Relaxed structures: P-62m SrP(10-10) on I4/mmm Sr2TiO4(001)

2 cells of SrP(10-10) on 6 of Sr2TiO4(001), with [1-210] along [010]; the film is strained by −3.4% and −3.6% in the plane and +2.9% along its normal. The learned potential PET-MAD placed the film on the substrate, for up to three pairs of terminations. DFT then relaxed up to 6 Å on each side of the interface, with the rest of the substrate held and the rest of the film rigid, and the same atoms of each slab alone.

The interface (72 O, 48 P, 84 Sr and 18 Ti atoms), relaxed in r2SCAN+rVV10:
222
Lattice="7.7626 0 0 0 11.6439 0 0 0 60.48" pbc="T T F"
O 3.874 -0.001 7.414
O 7.756 -0.001 7.414
O 3.874 3.88 7.414
O 7.756 3.88 7.414
O 3.874 7.762 7.414
O 7.756 7.762 7.414
Sr 1.946 1.946 7.581
Sr 5.827 1.946 7.581
Sr 1.946 5.828 7.581
Sr 5.827 5.828 7.581
Sr 1.946 9.709 7.581
Sr 5.827 9.709 7.581
Ti 0.002 0.004 9.354
O 1.937 0.001 9.368
Ti 3.884 0.004 9.354
O 5.819 0.001 9.368
O 3.878 1.942 9.366
O 7.76 1.942 9.366
Ti 0.002 3.885 9.354
O 1.937 3.882 9.368
Ti 3.884 3.885 9.354
O 5.819 3.882 9.368
O 3.878 5.823 9.366
O 7.76 5.823 9.366
Ti 0.002 7.767 9.354
O 1.937 7.764 9.368
Ti 3.884 7.767 9.354
O 5.819 7.764 9.368
O 3.878 9.704 9.366
O 7.76 9.704 9.366
Sr 1.942 1.944 11.213
Sr 5.824 1.944 11.213
Sr 1.942 5.825 11.213
Sr 5.824 5.825 11.213
Sr 1.942 9.706 11.213
Sr 5.824 9.706 11.213
O 3.876 0.001 11.367
O 7.758 0.001 11.367
O 3.876 3.882 11.367
O 7.758 3.882 11.367
O 3.876 7.764 11.367
O 7.758 7.764 11.367
O 1.941 1.941 13.68
O 5.822 1.941 13.68
O 1.941 5.822 13.68
O 5.822 5.822 13.68
O 1.941 9.703 13.68
O 5.822 9.703 13.68
Sr 0 0 13.839
Sr 3.881 0 13.839
Sr 0 3.881 13.839
Sr 3.881 3.881 13.839
Sr 0 7.763 13.839
Sr 3.881 7.763 13.839
O 1.941 0 15.67
O 5.822 0 15.67
O 0 1.941 15.67
Ti 1.941 1.941 15.67
O 3.881 1.941 15.67
Ti 5.822 1.941 15.67
O 1.941 3.881 15.67
O 5.822 3.881 15.67
O 0 5.822 15.67
Ti 1.941 5.822 15.67
O 3.881 5.822 15.67
Ti 5.822 5.822 15.67
O 1.941 7.763 15.67
O 5.822 7.763 15.67
O 0 9.703 15.67
Ti 1.941 9.703 15.67
O 3.881 9.703 15.67
Ti 5.822 9.703 15.67
Sr 0 0 17.501
Sr 3.881 0 17.501
Sr 0 3.881 17.501
Sr 3.881 3.881 17.501
Sr 0 7.763 17.501
Sr 3.881 7.763 17.501
O 1.941 1.941 17.66
O 5.822 1.941 17.66
O 1.941 5.822 17.66
O 5.822 5.822 17.66
O 1.941 9.703 17.66
O 5.822 9.703 17.66
O 0.066 0 19.937
O 3.801 0 19.974
O 0.072 3.927 19.993
O 3.82 3.856 19.966
O 0.072 7.716 19.993
O 3.821 7.787 19.966
Sr 1.94 1.956 20.124
Sr 5.829 1.958 20.099
Sr 1.949 5.822 20.14
Sr 5.817 5.822 20.106
Sr 1.94 9.687 20.124
Sr 5.829 9.684 20.099
O 5.805 -0.001 21.803
O 5.835 3.889 21.838
O 5.835 7.754 21.838
Ti 3.884 -0.001 21.9
O 0.011 1.949 21.912
O 3.881 5.822 21.911
O 0.011 9.694 21.912
Ti 0.024 -0.001 21.965
O 3.876 1.932 21.978
Ti 0.006 3.867 21.968
Ti 3.873 3.898 21.996
Ti 3.873 7.745 21.997
Ti 0.006 7.776 21.969
O 3.875 9.711 21.978
O 1.961 0 22.079
O 1.935 3.879 22.107
O 0.022 5.821 22.067
O 1.935 7.764 22.107
Sr 5.804 1.902 23.596
Sr 5.845 5.821 23.619
Sr 5.804 9.741 23.596
O 7.567 -0.001 23.815
Sr 1.989 1.922 23.868
O 4.083 3.942 23.894
O 4.083 7.701 23.894
Sr 1.988 9.722 23.867
O 4.099 0 24.034
O 7.54 3.759 24.002
Sr 1.907 5.82 23.951
O 7.54 7.884 24.002
Sr 7.331 3.103 26.454
Sr 7.331 8.536 26.454
Sr 4.349 11.643 26.586
P 1.698 1.125 26.788
P 1.7 10.512 26.788
P 1.876 4.693 26.856
Sr 4.459 5.819 26.905
P 1.873 6.939 26.856
P 5.658 1.796 28.867
P 5.658 9.846 28.87
P 5.697 4.022 28.98
P 5.698 7.62 28.978
Sr 2.86 2.87 29.055
Sr 0.33 5.815 29.123
Sr 2.86 8.768 29.054
Sr 0.268 11.639 29.078
Sr 4.53 0.007 31.179
Sr 4.52 5.829 31.211
P 1.759 1.146 31.428
P 1.806 4.671 31.431
P 1.759 6.968 31.428
P 1.806 10.493 31.431
Sr 7.034 2.916 31.608
Sr 7.034 8.738 31.608
Sr 3.154 2.916 33.632
Sr 3.154 8.738 33.632
P 5.642 1.143 33.815
P 5.688 4.669 33.812
P 5.642 6.965 33.815
P 5.688 10.491 33.812
Sr 0.646 0.011 34.006
Sr 0.646 5.833 34.006
P 1.847 1.794 36.21
Sr 6.748 2.89 36.21
P 1.771 4.033 36.21
Sr 4.232 5.795 36.21
P 1.847 7.616 36.21
Sr 6.748 8.712 36.21
P 1.771 9.855 36.21
Sr 4.232 11.617 36.21
Sr 0.646 0.009 38.415
Sr 0.646 5.831 38.415
P 5.641 1.146 38.605
P 5.687 4.671 38.608
P 5.641 6.968 38.605
P 5.687 10.493 38.608
Sr 3.153 2.916 38.785
Sr 3.153 8.738 38.785
Sr 7.035 2.916 40.809
Sr 7.035 8.738 40.809
P 1.761 1.143 40.993
P 1.807 4.669 40.989
P 1.761 6.965 40.993
P 1.807 10.491 40.989
Sr 4.528 0.011 41.184
Sr 4.528 5.833 41.184
P 5.728 1.794 43.387
Sr 2.867 2.89 43.387
P 5.653 4.033 43.388
Sr 0.35 5.795 43.387
P 5.728 7.616 43.387
Sr 2.867 8.712 43.387
P 5.653 9.855 43.388
Sr 0.35 11.617 43.387
Sr 4.527 0.009 45.593
Sr 4.527 5.831 45.593
P 1.759 1.146 45.782
P 1.806 4.671 45.785
P 1.759 6.968 45.782
P 1.806 10.493 45.785
Sr 7.034 2.916 45.963
Sr 7.034 8.738 45.963
Sr 3.154 2.916 47.986
Sr 3.154 8.738 47.986
P 5.642 1.143 48.17
P 5.688 4.669 48.166
P 5.642 6.965 48.17
P 5.688 10.491 48.166
Sr 0.646 0.011 48.361
Sr 0.646 5.833 48.361
Sr 4.215 5.818 50.51
Sr 4.215 11.64 50.51
P 1.803 1.792 50.632
Sr 6.734 2.908 50.567
P 1.803 4.032 50.632
P 1.803 7.614 50.632
Sr 6.734 8.73 50.567
P 1.803 9.854 50.632
Sr 0.534 -0.001 52.77
Sr 0.534 5.821 52.77
P 5.657 1.103 52.861
P 5.661 4.704 52.853
P 5.657 6.925 52.861
P 5.661 10.526 52.853
Sr 3.437 2.906 53.062
Sr 3.437 8.728 53.062

The strained slab of P-62m SrP(10-10) alone (48 P and 48 Sr atoms), relaxed in r2SCAN+rVV10:
96
Lattice="7.7626 0 0 0 11.6439 0 0 0 40.32" pbc="T T F"
Sr 7.29 2.909 6.913
Sr 7.29 8.731 6.913
P 1.742 1.113 7.073
P 1.75 4.694 7.082
P 1.742 6.935 7.073
P 1.75 10.516 7.082
Sr 4.365 0 7.242
Sr 4.365 5.822 7.242
P 5.659 1.795 9.325
P 5.659 4.027 9.325
P 5.659 7.617 9.325
P 5.659 9.849 9.325
Sr 2.816 2.908 9.382
Sr 0.313 5.817 9.438
Sr 2.816 8.729 9.382
Sr 0.313 11.639 9.438
Sr 4.502 0.007 11.585
Sr 4.502 5.829 11.585
P 1.74 1.146 11.792
P 1.786 4.671 11.795
P 1.74 6.968 11.792
P 1.786 10.493 11.795
Sr 7.014 2.917 11.973
Sr 7.014 8.739 11.973
Sr 3.134 2.916 13.996
Sr 3.134 8.738 13.996
P 5.622 1.144 14.18
P 5.668 4.67 14.176
P 5.622 6.966 14.18
P 5.668 10.492 14.176
Sr 0.627 0.011 14.371
Sr 0.627 5.833 14.371
P 1.827 1.795 16.574
Sr 6.729 2.89 16.574
P 1.751 4.033 16.575
Sr 4.212 5.796 16.575
P 1.827 7.617 16.574
Sr 6.729 8.712 16.574
P 1.751 9.855 16.575
Sr 4.212 11.617 16.575
Sr 0.626 0.009 18.78
Sr 0.626 5.831 18.78
P 5.621 1.146 18.969
P 5.667 4.671 18.973
P 5.621 6.968 18.969
P 5.667 10.493 18.973
Sr 3.133 2.917 19.15
Sr 3.133 8.739 19.15
Sr 7.015 2.916 21.174
Sr 7.015 8.738 21.174
P 1.741 1.144 21.357
P 1.787 4.67 21.354
P 1.741 6.966 21.357
P 1.787 10.492 21.354
Sr 4.508 0.011 21.548
Sr 4.508 5.833 21.548
P 5.708 1.795 23.752
Sr 2.847 2.89 23.752
P 5.633 4.033 23.752
Sr 0.33 5.796 23.752
P 5.708 7.617 23.752
Sr 2.847 8.712 23.752
P 5.633 9.855 23.752
Sr 0.33 11.617 23.752
Sr 4.507 0.009 25.957
Sr 4.507 5.831 25.957
P 1.74 1.146 26.147
P 1.786 4.671 26.15
P 1.74 6.968 26.147
P 1.786 10.493 26.15
Sr 7.014 2.917 26.327
Sr 7.014 8.739 26.327
Sr 3.134 2.916 28.351
Sr 3.134 8.738 28.351
P 5.622 1.144 28.535
P 5.668 4.67 28.531
P 5.622 6.966 28.535
P 5.668 10.492 28.531
Sr 0.627 0.011 28.726
Sr 0.627 5.833 28.726
Sr 6.714 2.908 30.931
Sr 4.195 5.818 30.875
Sr 6.714 8.73 30.931
Sr 4.195 11.64 30.875
P 1.783 1.792 30.996
P 1.783 4.032 30.996
P 1.783 7.614 30.996
P 1.783 9.854 30.996
Sr 0.514 0 33.135
Sr 0.514 5.822 33.135
P 5.638 1.103 33.226
P 5.641 4.704 33.217
P 5.638 6.925 33.226
P 5.641 10.526 33.217
Sr 3.417 2.906 33.427
Sr 3.417 8.728 33.427
